Relaxed structures from a DFT study of a free-standing (110) film of 6 cation layers cut from tetragonal (P42/nmc) ZrO2; indexed on a 3.6 × 3.6 × 5.2 Å cell, at +3% biaxial strain, bare

They can include metastable forms, forms that only their symmetry keeps from distorting, and reference structures, such as a clean host or a free molecule. Many lattices were held, and may come from another functional. Learned potentials proposed many of the starting structures, and made any amorphous part.

A bulk crystal (ZrO2), relaxed in r2SCAN+rVV10 with the lattice of the film's plane held:
{"group": "Ccce", "origin": 2, "cell": {"a": 5.019, "b": 5.236, "c": 5.36}, "sites": [["O", "8h", 0.25, 0, 0.4372], ["Zr", "4a", 0, 0.25, 0.25]]}

A film (24 O and 12 Zr atoms), relaxed in r2SCAN+rVV10:
36
Lattice="5.2362 0 0 0 5.3599 0 0 0 28.3" pbc="T T F"
O 1 1.919 6.981
O 1.61 4.599 6.981
Zr 2.24 0.824 8.021
Zr 0.371 3.504 8.021
O 3.869 2.111 8.777
O 3.98 4.791 8.777
O 1.34 2.284 9.463
O 1.273 4.964 9.463
Zr 4.967 0.882 10.225
Zr 2.882 3.562 10.225
O 4.36 2.653 11.271
O 3.491 5.332 11.272
O 0.856 0.875 11.985
O 1.758 3.555 11.985
Zr 0.24 2.661 13.026
Zr 2.375 5.341 13.026
O 3.883 1.268 13.882
O 3.968 3.948 13.882
O 1.351 1.429 14.418
O 1.264 4.109 14.419
Zr 4.994 0.037 15.274
Zr 2.858 2.717 15.274
O 4.378 1.825 16.315
O 3.475 4.504 16.315
O 0.873 0.047 17.029
O 1.742 2.728 17.029
Zr 0.266 1.82 18.075
Zr 2.351 4.5 18.075
O 3.892 0.418 18.838
O 3.96 3.097 18.837
O 1.364 0.591 19.523
O 1.253 3.271 19.523
Zr 2.992 1.882 20.279
Zr 4.861 4.562 20.279
O 4.232 0.786 21.319
O 3.621 3.466 21.319

A film (24 O and 12 Zr atoms), relaxed in r2SCAN+rVV10 with its symmetry held:
36
Lattice="5.2362 0 0 0 5.3599 0 0 0 28.5" pbc="T T F"
O 3.941 1.314 6.99
O 1.295 4.045 6.99
Zr 0 2.68 7.807
Zr 2.618 0 7.969
O 1.31 1.473 8.808
O 3.927 3.887 8.808
O 3.819 1.146 9.506
O 1.417 4.214 9.506
Zr 0 0 10.42
Zr 2.618 2.68 10.476
O 1.34 1.068 11.549
O 3.897 4.292 11.549
O 3.853 1.706 11.909
O 1.384 3.654 11.909
Zr 2.618 0 12.931
Zr 0 2.68 13.04
O 3.927 0.913 14.25
O 1.309 1.65 14.25
O 3.927 3.71 14.25
O 1.309 4.447 14.25
Zr 2.618 2.68 15.46
Zr 0 0 15.569
O 4.002 1.706 16.591
O 1.235 3.654 16.591
O 1.278 1.068 16.951
O 3.958 4.292 16.951
Zr 0 2.68 18.024
Zr 2.618 0 18.08
O 4.035 1.146 18.994
O 1.201 4.214 18.994
O 1.308 1.473 19.692
O 3.928 3.887 19.692
Zr 0 0 20.531
Zr 2.618 2.68 20.693
O 3.913 1.314 21.51
O 1.323 4.045 21.51

A film (24 O and 12 Zr atoms), relaxed in r2SCAN+rVV10:
36
Lattice="5.2362 0 0 0 5.3599 0 0 0 28.8" pbc="T T F"
O 1.887 4.221 6.977
O 4.32 1.584 7.22
Zr 0.65 2.946 7.847
Zr 3.122 0.234 8.02
O 4.529 4.216 8.591
O 1.523 1.335 8.902
O 1.651 3.839 9.551
O 3.858 0.981 9.921
Zr 0.162 4.995 10.43
Zr 2.507 2.305 10.745
O 4.028 3.717 11.301
O 0.999 1.145 11.66
O 1.262 3.869 12.03
O 3.453 1.419 12.54
Zr 4.882 2.929 13.048
Zr 2.057 0.083 13.327
O 3.097 3.652 13.993
O 0.324 4.556 14.267
O 0.857 1.714 14.35
O 3.03 0.63 15.141
Zr 2.334 2.69 15.587
Zr 4.976 0.385 15.83
O 4.212 2.399 16.294
O 1.333 4.168 16.704
O 1.154 1.465 17.199
O 4.092 4.743 17.457
Zr 5.079 3.03 18.123
Zr 2.328 0.102 18.231
O 3.668 1.661 18.798
O 1.44 3.889 19.22
O 1.56 0.946 20.057
O 4.269 3.775 20.063
Zr 3.032 2.257 20.759
Zr 0.498 4.823 20.974
O 4.293 0.959 21.551
O 1.744 3.544 21.823
